Relaxed structures from a DFT study of a free-standing (011) film of 8 cation layers cut from polar orthorhombic (Pca21) ZrO2; polar axis c, with 1 × (3 O replaced by 2 N) on each face per 38 Å² cell

They can include metastable forms, forms that only their symmetry keeps from distorting, and reference structures, such as a clean host or a free molecule. Many lattices were held, and may come from another functional. Learned potentials proposed many of the starting structures, and made any amorphous part.

A film (4 N, 26 O and 16 Zr atoms), relaxed in r2SCAN+rVV10:
46
Lattice="5.2732 0 0 0 7.1749 0 0 0 27.4" pbc="T T F"
O 1.621 1.59 7
O 4.358 1.638 6.99
N 1.145 5.157 7.176
Zr 0.338 7.068 7.397
Zr 0.428 3.243 7.451
Zr 3.015 1.535 8.551
N 4.039 6.765 8.703
O 4.165 3.485 8.823
O 1.45 0.027 9.079
O 1.568 3.153 9.117
Zr 2.449 5.24 9.086
O 0.868 5.2 10.495
O 3.564 1.53 10.641
Zr 5.03 6.915 10.67
Zr 5.202 3.35 10.798
O 3.508 5.169 10.814
O 0.759 1.504 11.208
O 1.484 3.558 12.417
Zr 2.538 1.765 12.459
O 4.138 3.403 12.52
O 4.47 6.547 12.638
Zr 2.735 5.175 12.813
O 1.864 6.996 12.823
O 3.905 1.558 14.135
O 1.312 1.814 14.34
Zr 0.235 7.17 14.283
Zr 5.223 3.426 14.383
O 0.981 5.177 14.529
O 3.502 4.617 14.601
O 4.141 6.879 15.849
Zr 2.875 1.664 15.989
O 1.483 7.168 16.142
O 4.636 2.836 16.285
Zr 2.581 5.308 16.41
O 1.909 3.312 16.656
Zr 5.218 6.947 17.639
O 3.428 1.04 17.911
N 3.956 5.216 17.97
Zr 0.127 3.533 18.235
N 1.263 5.394 18.152
O 0.761 1.377 18.59
Zr 2.536 1.6 19.595
Zr 2.692 5.048 19.592
O 3.92 3.183 19.679
O 1.432 3.425 19.926
O 2.774 6.938 20.41

A film (4 N, 26 O and 16 Zr atoms), relaxed in r2SCAN+rVV10:
46
Lattice="5.2732 0 0 0 7.1749 0 0 0 27.5" pbc="T T F"
O 1.417 1.628 7.012
O 4.132 1.609 7.131
N 0.914 5.138 7.236
Zr 0.192 3.239 7.528
Zr 0.198 7.086 7.456
Zr 2.756 1.53 8.646
O 3.832 6.726 8.726
O 3.984 3.495 8.958
N 1.233 0.035 9.146
O 1.388 3.126 9.184
Zr 2.168 5.262 9.184
O 0.582 5.11 10.529
O 3.503 1.492 10.701
Zr 4.878 6.877 10.747
Zr 5.107 3.204 10.855
O 3.2 5.468 10.908
O 0.686 1.444 11.411
O 4.011 3.467 12.521
O 1.38 3.598 12.498
Zr 2.474 1.82 12.577
O 4.534 6.455 12.757
Zr 2.67 5.214 12.94
O 1.922 7.059 13.041
O 3.931 1.598 14.171
Zr 0.236 0.045 14.382
O 1.33 1.896 14.45
Zr 5.193 3.475 14.404
O 0.982 5.195 14.641
O 3.479 4.596 14.706
O 4.134 6.912 15.921
Zr 2.897 1.715 16.073
O 1.483 0.038 16.222
O 4.68 2.85 16.341
Zr 2.585 5.344 16.51
O 1.959 3.333 16.824
Zr 5.227 6.987 17.721
O 3.437 1.069 17.986
N 3.974 5.251 18.05
N 1.277 5.44 18.239
Zr 0.149 3.566 18.311
O 0.763 1.405 18.691
Zr 2.55 1.637 19.672
Zr 2.711 5.082 19.675
O 3.935 3.215 19.755
O 1.446 3.463 20.008
O 2.799 6.975 20.488

A film (4 N, 26 O and 16 Zr atoms), relaxed in r2SCAN+rVV10:
46
Lattice="5.2732 0 0 0 7.1749 0 0 0 28" pbc="T T F"
O 0.039 5.069 7.013
O 1.252 1.542 7.528
O 4.011 1.745 7.729
Zr 5.267 7 7.755
Zr 0.092 3.277 7.927
Zr 2.56 1.281 9.197
N 1.319 6.704 9.247
O 1.647 3.364 9.35
N 3.923 6.74 9.256
O 4.359 3.833 9.578
Zr 2.633 5.156 9.879
O 3.89 1.627 10.981
Zr 5.187 6.882 10.97
O 1.278 1.376 11.121
Zr 0.172 3.154 11.345
O 1.058 5.135 11.394
O 3.635 5.475 11.584
Zr 2.943 1.529 12.879
O 1.688 3.162 12.864
O 4.672 0.238 12.973
O 4.319 3.27 13.042
Zr 2.489 4.992 13.259
O 2.02 7.009 13.489
O 0.716 5.11 14.513
Zr 0.245 7.129 14.741
O 3.694 1.671 14.962
O 3.336 4.704 15.027
O 1.052 1.784 15.129
Zr 5.067 3.416 15.124
O 4.372 6.641 16.416
O 1.675 6.985 16.607
Zr 2.561 1.79 16.654
O 1.454 3.567 16.878
O 4.115 3.316 17.021
Zr 2.817 5.237 17.029
Zr 0.097 6.962 18.121
O 3.646 1.111 18.422
O 1.085 1.58 18.65
N 4.08 5.379 18.744
Zr 0.169 3.662 18.803
N 1.411 5.413 18.752
Zr 2.638 1.666 20.073
Zr 2.735 5.118 20.244
O 3.992 3.198 20.271
O 1.478 3.4 20.473
O 2.693 7.049 20.987
